Relaxed structures from a DFT study of the reaction BH3(g) → BH2* + H* (dissociative adsorption) at the two atoms of one dimer (bare Si and bare Si) on clean Si(001)-2×1, strained by +3.0% in its plane

They can include metastable forms and reference structures, such as a clean host or a free molecule. Learned potentials proposed many of the starting structures, and made any amorphous part.

A slab (BH35Si112), relaxed in r2SCAN+rVV10 with the first 64 atoms held:
148
Lattice="15.836 0 0 0 15.836 0 0 0 25" pbc="T T F"
H 1.98 0.826 6
H 5.939 0.826 6
H 9.898 0.826 6
H 13.857 0.826 6
H 1.98 3.134 6
H 5.939 3.134 6
H 9.898 3.134 6
H 13.857 3.134 6
H 1.98 4.785 6
H 5.939 4.785 6
H 9.898 4.785 6
H 13.857 4.785 6
H 1.98 7.093 6
H 5.939 7.093 6
H 9.898 7.093 6
H 13.857 7.093 6
H 1.98 8.743 6
H 5.939 8.743 6
H 9.898 8.743 6
H 13.857 8.743 6
H 1.98 11.052 6
H 5.939 11.052 6
H 9.898 11.052 6
H 13.857 11.052 6
H 1.98 12.703 6
H 5.939 12.703 6
H 9.898 12.703 6
H 13.857 12.703 6
H 1.98 15.011 6
H 5.939 15.011 6
H 9.898 15.011 6
H 13.857 15.011 6
Si 1.98 1.98 6.942
Si 5.939 1.98 6.942
Si 9.898 1.98 6.942
Si 13.857 1.98 6.942
Si 1.98 5.939 6.942
Si 5.939 5.939 6.942
Si 9.898 5.939 6.942
Si 13.857 5.939 6.942
Si 1.98 9.898 6.942
Si 5.939 9.898 6.942
Si 9.898 9.898 6.942
Si 13.857 9.898 6.942
Si 1.98 13.857 6.942
Si 5.939 13.857 6.942
Si 9.898 13.857 6.942
Si 13.857 13.857 6.942
Si 0 1.98 8.273
Si 3.959 1.98 8.273
Si 7.918 1.98 8.273
Si 11.877 1.98 8.273
Si 0 5.939 8.273
Si 3.959 5.939 8.273
Si 7.918 5.939 8.273
Si 11.877 5.939 8.273
Si 0 9.898 8.273
Si 3.959 9.898 8.273
Si 7.918 9.898 8.273
Si 11.877 9.898 8.273
Si 0 13.857 8.273
Si 3.959 13.857 8.273
Si 7.918 13.857 8.273
Si 11.877 13.857 8.273
Si 4.017 0 9.594
Si 7.905 0 9.602
Si 11.938 0 9.597
Si 15.823 0 9.603
Si 3.975 3.959 9.602
Si 7.863 3.958 9.601
Si 11.893 3.956 9.6
Si 15.781 3.957 9.593
Si 4.017 7.918 9.597
Si 7.898 7.918 9.603
Si 11.921 7.918 9.605
Si 15.822 7.918 9.603
Si 3.975 11.877 9.602
Si 7.863 11.878 9.601
Si 11.893 11.88 9.6
Si 15.78 11.879 9.593
Si 2.014 0 10.822
Si 9.932 0 10.821
Si 1.947 3.958 10.821
Si 9.872 3.95 10.828
Si 2.013 7.918 10.823
Si 9.913 7.919 10.841
Si 1.947 11.878 10.821
Si 9.872 11.886 10.827
Si 5.961 0 11.029
Si 13.884 0 11.038
Si 13.835 3.949 11.024
Si 5.913 3.961 11.037
Si 5.959 7.919 11.036
Si 13.875 7.919 11.031
Si 5.913 11.875 11.037
Si 13.835 11.887 11.024
Si 1.978 1.979 12.106
Si 9.899 1.972 12.111
Si 1.98 5.937 12.105
Si 9.864 5.924 12.107
Si 1.98 9.899 12.105
Si 9.864 9.913 12.108
Si 1.978 13.856 12.105
Si 9.9 13.864 12.11
Si 5.929 1.975 12.415
Si 13.857 1.979 12.426
Si 5.942 5.939 12.425
Si 13.875 5.927 12.403
Si 5.942 9.898 12.424
Si 13.875 9.91 12.403
Si 5.93 13.861 12.415
Si 13.857 13.857 12.427
Si 3.827 1.879 13.626
Si 11.749 1.858 13.636
Si 0.13 2.079 13.627
Si 8.033 2.058 13.616
Si 0.134 5.832 13.625
Si 8.049 5.888 13.627
Si 11.758 5.921 13.581
Si 3.831 6.038 13.621
Si 3.832 9.8 13.622
Si 8.05 9.95 13.628
Si 11.758 9.917 13.582
Si 0.134 10.004 13.626
Si 0.131 13.756 13.626
Si 8.034 13.777 13.616
Si 3.826 13.958 13.625
Si 11.749 13.977 13.636
Si 1.01 0 14.336
Si 8.935 0 14.335
Si 10.821 3.901 14.328
Si 2.95 3.96 14.334
Si 1.004 7.918 14.33
Si 2.949 11.877 14.334
Si 10.82 11.935 14.331
Si 10.911 7.919 14.524
Si 8.586 7.918 14.741
Si 8.608 3.96 14.929
Si 8.606 11.876 14.933
Si 3.233 0 14.988
Si 11.161 0 15.02
Si 0.725 3.956 14.991
Si 3.226 7.919 14.975
Si 0.725 11.88 14.993
H 11.104 7.919 16.126
B 9.728 7.92 16.446
H 9.726 6.882 17.042
H 9.726 8.96 17.038
